Relaxed structures: Pm-3m NiAl(110) on P6/mmm ScB2(10-11)

4 cells of NiAl(110) on 3 of ScB2(10-11), with [1-11] along [2-1-1-3]; the film is strained by −4.5% and −4.7% in the plane and +2.6% along its normal. The learned potential PET-MAD placed the film on the substrate, for up to three pairs of terminations. DFT then relaxed up to 6 Å on each side of the interface, with the rest of the substrate held and the rest of the film rigid, and the same atoms of each slab alone.

The interface (24 Al, 36 B, 24 Ni and 18 Sc atoms), relaxed in r2SCAN+rVV10:
102
Lattice="1.5716 4.4573 0 -7.8582 4.4573 0 0 0 38.4" pbc="T T F"
B -3.14 2.534 7.41
B 0.003 2.534 7.41
B -4.712 6.991 7.41
Sc -6.286 5.087 7.503
Sc -3.143 5.087 7.503
Sc 0 5.087 7.503
B -4.712 3.102 7.868
B -1.568 3.102 7.868
B -6.283 7.56 7.868
B -4.714 4.272 9.338
B -1.571 4.272 9.338
B -6.285 8.729 9.338
Sc -3.143 2.298 9.76
Sc 0 2.298 9.76
Sc -4.715 6.755 9.76
B -6.287 4.798 10.046
B -3.144 4.798 10.046
B 0 4.798 10.046
B -1.571 1.428 11.505
B -6.285 5.885 11.505
B -3.142 5.885 11.505
Sc -4.716 3.941 11.856
Sc -1.572 3.941 11.856
Sc -6.287 8.399 11.856
B -3.143 1.976 12.213
B 0 1.976 12.213
B -4.715 6.433 12.213
B -3.143 3.084 13.649
B 0 3.084 13.649
B -4.715 7.541 13.649
Sc -1.57 1.136 14.012
Sc -6.28 5.592 14.012
Sc -3.145 5.596 14.022
B -4.71 3.641 14.365
B -1.578 3.639 14.357
B -6.275 8.092 14.353
B 0.01 0.275 15.767
B -4.712 4.741 15.804
B -1.572 4.742 15.778
Sc 0.012 2.787 16.139
Sc -3.138 2.791 16.183
Sc -4.703 7.242 16.207
B -6.275 5.282 16.504
B -3.138 5.3 16.541
B 0.006 5.285 16.463
B -1.549 1.942 17.865
B -6.291 6.385 17.928
B -3.124 6.437 18.015
Sc -1.552 4.445 18.235
Sc 1.54 4.446 18.24
Sc -4.698 4.488 18.284
B -0.002 2.467 18.533
B -3.065 2.49 18.656
B -4.75 6.918 18.75
Ni -1.322 1.645 19.943
Al -6.648 5.952 20.333
Ni -2.757 3.659 20.526
Al -0.227 3.736 20.577
Ni -4.281 5.849 20.659
Al -1.944 5.852 20.661
Ni -5.651 8.088 20.66
Al -5.015 3.61 20.835
Al -1.842 2.504 22.524
Al -0.294 0.364 22.568
Ni -4.194 2.478 22.742
Ni 0.523 2.592 22.657
Al -3.443 4.727 22.709
Ni -1.085 4.717 22.742
Ni -5.838 4.809 22.718
Al -5.004 6.997 22.734
Ni -1.08 1.421 24.674
Ni -2.644 3.605 24.747
Ni -4.226 5.863 24.747
Al -5.011 3.641 24.779
Al -0.288 3.64 24.764
Al -1.865 5.846 24.788
Al -6.585 5.897 24.771
Ni -5.8 8.133 24.759
Al -0.29 0.301 26.84
Ni -4.219 2.529 26.849
Al -1.862 2.53 26.84
Ni 0.496 2.529 26.849
Ni -5.79 4.758 26.849
Al -3.434 4.758 26.84
Ni -1.075 4.758 26.849
Al -5.005 6.987 26.84
Ni -1.077 1.415 28.877
Al -5.006 3.644 28.911
Ni -2.648 3.643 28.877
Al -0.291 3.644 28.911
Al -6.578 5.872 28.911
Ni -4.22 5.872 28.877
Al -1.863 5.872 28.911
Ni -5.792 8.101 28.877
Ni -4.219 2.53 30.878
Ni 0.496 2.53 30.878
Ni -5.791 4.759 30.878
Ni -1.076 4.759 30.878
Al -0.291 0.301 31.096
Al -1.863 2.53 31.096
Al -3.435 4.759 31.096
Al -5.006 6.987 31.096

The strained slab of Pm-3m NiAl(110) alone (24 Al and 24 Ni atoms), relaxed in r2SCAN+rVV10:
48
Lattice="1.5716 4.4573 0 -7.8582 4.4573 0 0 0 24" pbc="T T F"
Al -4.994 3.601 6.635
Al -0.279 3.601 6.635
Al -6.566 5.83 6.635
Al -1.851 5.83 6.635
Ni -1.065 1.373 6.928
Ni -2.637 3.601 6.928
Ni -4.208 5.83 6.928
Ni -5.78 8.059 6.928
Al -0.279 0.258 8.879
Ni -4.208 2.487 8.867
Al -1.851 2.487 8.879
Ni 0.507 2.487 8.867
Ni -5.78 4.715 8.867
Al -3.422 4.716 8.879
Ni -1.065 4.715 8.867
Al -4.994 6.944 8.879
Ni -1.065 1.373 10.937
Al -4.994 3.601 10.948
Ni -2.636 3.601 10.937
Al -0.279 3.601 10.948
Al -6.566 5.83 10.948
Ni -4.208 5.83 10.937
Al -1.851 5.83 10.948
Ni -5.78 8.059 10.937
Al -0.279 0.259 13.026
Ni -4.207 2.487 13.035
Al -1.851 2.487 13.026
Ni 0.507 2.487 13.035
Ni -5.779 4.716 13.035
Al -3.422 4.716 13.026
Ni -1.064 4.716 13.035
Al -4.994 6.945 13.026
Ni -1.065 1.372 15.063
Al -4.995 3.602 15.097
Ni -2.637 3.601 15.063
Al -0.28 3.602 15.097
Al -6.566 5.83 15.097
Ni -4.209 5.83 15.063
Al -1.852 5.83 15.097
Ni -5.78 8.058 15.063
Ni -4.208 2.488 17.064
Ni 0.507 2.488 17.064
Ni -5.78 4.716 17.064
Ni -1.065 4.716 17.064
Al -0.28 0.259 17.282
Al -1.852 2.488 17.282
Al -3.423 4.717 17.282
Al -4.995 6.945 17.282
